Relaxed structures from a DFT study of amorphous Ta2N

They can include metastable forms and reference structures, such as a clean host or a free molecule. Learned potentials proposed many of the starting structures, and made any amorphous part.

A host's cell (36 N and 72 Ta atoms), relaxed in r2SCAN with forces of up to 0.24 eV/Å left:
108
Lattice="11.5952 0.0112 0.1437 0.0127 11.5735 0.2392 0.1393 0.2396 11.2834" pbc="T T T"
Ta 4.687 2.833 0.252
N 1.558 6.406 0.327
Ta 6.454 5.399 0.442
Ta 11.177 7.282 0.514
Ta 3.655 10.307 0.492
Ta 0.786 10.295 0.599
Ta 6.4 9.927 0.773
N 6.477 1.741 0.881
Ta 3.503 5.608 0.89
Ta 9.44 9.812 0.982
N 9.313 7.607 1.252
Ta 2.344 1.262 1.411
Ta 1.059 4.046 1.406
N 10.778 5.112 1.513
N 5.097 4.388 1.672
Ta 8.011 0.563 1.89
Ta 1.874 7.69 1.928
Ta 8.655 5.386 1.998
Ta 7.442 7.824 1.993
Ta 4.961 0.684 2.192
Ta 10.018 2.978 2.243
Ta 4.537 8.008 2.316
Ta 6.75 3.099 2.519
N 7.956 9.955 2.527
Ta 11.36 0.392 2.778
Ta 3.728 3.341 2.968
Ta 11.524 9.087 3.154
Ta 2.735 10.32 3.169
Ta 5.798 5.622 3.32
N 8.276 2.127 3.468
Ta 11.005 5.907 3.48
N 6.395 7.649 3.721
Ta 6.147 9.968 3.653
Ta 2.133 5.489 3.857
N 0.905 7.324 3.867
N 9.901 7.959 3.923
N 5.415 3.804 4.241
N 4.238 9.066 4.186
Ta 9.14 9.927 4.283
Ta 2.498 1.176 4.402
Ta 0.402 3.113 4.378
N 2.538 3.396 4.648
Ta 8.679 3.982 4.55
Ta 9.495 1.163 4.716
Ta 8.292 6.911 4.723
Ta 2.344 8.268 5.035
N 0.422 5.112 5.058
N 2.469 10.565 5.335
Ta 0.43 10.741 5.295
Ta 5.306 7.708 5.437
Ta 5.443 2.353 5.6
Ta 4.21 5.087 5.71
Ta 11.043 7.926 5.681
N 10.302 2.775 5.757
Ta 4.479 10.86 5.845
N 8.396 11.296 5.821
N 3.77 1.27 6.021
N 7.287 2.866 6.439
Ta 10.335 5.295 6.447
Ta 7.102 9.747 6.413
Ta 6.909 5.131 6.645
Ta 2.605 3.042 6.705
Ta 1.55 5.799 6.791
Ta 11.579 1.428 7.038
N 5.079 9.117 7.045
N 5.213 6.347 7.169
Ta 7.317 0.652 7.322
Ta 9.81 10.662 7.302
Ta 9.04 7.929 7.533
Ta 9.112 3.054 7.609
Ta 1.006 8.928 7.554
N 9.498 1.043 7.739
Ta 3.584 7.656 7.835
N 0.286 10.919 7.779
Ta 4.171 1.108 8.044
N 1.856 1.701 8.131
Ta 6.492 7.731 8.229
Ta 6.277 3.002 8.457
Ta 0.374 3.626 8.474
N 1.547 7.108 8.487
N 2.752 9.504 8.531
N 10.14 4.677 8.596
Ta 11.086 6.667 8.829
Ta 4.822 10.136 8.9
Ta 8.175 5.301 9.046
Ta 5.006 5.443 9.187
Ta 1.885 11.297 9.159
Ta 7.817 10.007 9.423
N 4.687 2.087 9.727
Ta 10.799 9.561 9.72
Ta 9.303 0.805 9.784
Ta 1.97 5.552 9.85
Ta 2.578 2.598 9.973
N 3.693 6.937 9.952
N 6.448 4.25 10.164
Ta 6.276 0.803 10.264
Ta 2.348 8.474 10.353
N 3.597 4.433 10.455
N 0.82 3.689 10.599
Ta 8.682 7.597 10.564
Ta 5.429 7.943 10.735
N 1.907 0.742 10.783
Ta 10.542 4.741 10.83
N 10.853 11.33 10.965
Ta 8.114 3.139 11.109
N 8.572 5.352 11.127
N 8.087 11.317 11.298
Ta 11.436 1.759 11.38

A host's cell (36 N and 72 Ta atoms), relaxed in r2SCAN with forces of up to 0.26 eV/Å left:
108
Lattice="11.3634 0.0887 0.1049 0.0915 11.5033 0.0773 0.1085 0.0793 11.6303" pbc="T T T"
Ta 11.213 1.796 0.232
N 7.56 8.022 0.238
Ta 6.433 4.092 0.356
Ta 10.008 4.922 0.375
N 8.856 10.458 0.465
N 2.346 4.267 0.565
N 3.596 7.404 0.837
Ta 1.684 6.365 0.99
Ta 5.529 8.209 1.017
Ta 2.667 9.227 1.046
Ta 10.917 10.246 1.149
N 3.543 11.221 1.086
Ta 7.619 0.492 1.198
Ta 4.642 1.477 1.215
N 0.805 8.371 1.412
Ta 7.938 6.348 1.53
Ta 8.724 3.057 1.952
Ta 0.828 3.44 2.01
Ta 8.27 9.147 1.986
Ta 1.728 0.453 2.16
N 5.731 3.362 2.151
Ta 3.739 4.171 2.204
N 2.965 2.166 2.317
Ta 10.63 7.365 2.328
N 5.811 0.603 2.637
Ta 4.791 10.268 2.698
N 8.305 1.422 3.002
N 0.257 10.652 2.979
Ta 10.336 0.955 3.125
Ta 3.712 7.2 3.116
Ta 6.63 4.921 3.37
N 0.818 1.809 3.55
Ta 9.919 4.806 3.647
Ta 1.579 9.077 3.579
Ta 1.485 5.545 3.694
Ta 7.463 11.207 3.9
Ta 5.575 2.419 3.983
Ta 6.108 8.11 4.072
N 8.058 9.109 4.076
Ta 10.094 9.677 4.199
Ta 2.637 2.701 4.326
Ta 8.453 6.999 4.66
N 5.779 10.22 4.833
N 2.38 10.678 4.776
Ta 8.27 2.569 4.857
N 8.17 4.808 4.927
Ta 4.223 5.282 5.04
N 4.126 1.46 5.186
N 4.373 7.461 5.306
Ta 11.315 2.417 5.402
Ta 11.001 7.19 5.368
Ta 3.936 9.568 5.436
N 6.385 2.628 5.97
Ta 9.644 0.123 6.059
Ta 7.637 9.495 6.143
Ta 0.844 9.863 6.106
Ta 5.839 0.509 6.151
Ta 1.423 4.598 6.22
Ta 2.32 7.333 6.212
N 0.413 0.503 6.311
Ta 2.577 0.581 6.279
Ta 9.676 4.766 6.532
Ta 6.754 4.894 6.476
Ta 4.38 3.042 6.727
N 0.375 8.057 6.996
N 11.324 3.522 7.301
Ta 5.149 7.152 7.31
Ta 8.249 7.269 7.653
Ta 7.282 2.583 7.884
N 3.15 7.46 8.098
Ta 10.141 9.296 8.147
Ta 10.007 2.195 8.177
Ta 1.636 2.677 8.316
Ta 11.159 6.512 8.346
Ta 3.071 9.812 8.252
N 9.838 11.524 8.336
N 6.679 5.943 8.356
Ta 5.774 9.517 8.443
Ta 7.767 11.525 8.351
N 2.455 0.485 8.514
Ta 0.568 11.401 8.481
Ta 2.846 5.392 8.593
Ta 4.506 0.914 8.665
N 3.73 3.19 8.703
Ta 5.467 4.368 9.123
Ta 8.647 4.985 9.253
N 11.096 8.095 9.626
N 6.176 11.152 9.651
N 7.151 3.444 9.953
N 10.579 5.596 10.09
Ta 3.729 7.877 10.071
Ta 6.562 6.995 10.193
N 1.538 2.389 10.431
N 2.267 6.285 10.439
Ta 0.852 9.351 10.371
Ta 6.387 1.489 10.535
Ta 9.691 11.527 10.451
Ta 1.045 4.452 10.592
N 2.897 9.775 10.553
Ta 7.518 9.758 10.672
N 0.353 11.389 10.749
Ta 8.91 2.648 10.751
Ta 3.524 3.048 10.788
Ta 9.5 7.497 10.753
Ta 2.313 0.418 10.869
N 8.139 5.746 11.13
Ta 4.878 10.548 11.134
Ta 4.233 5.699 11.5
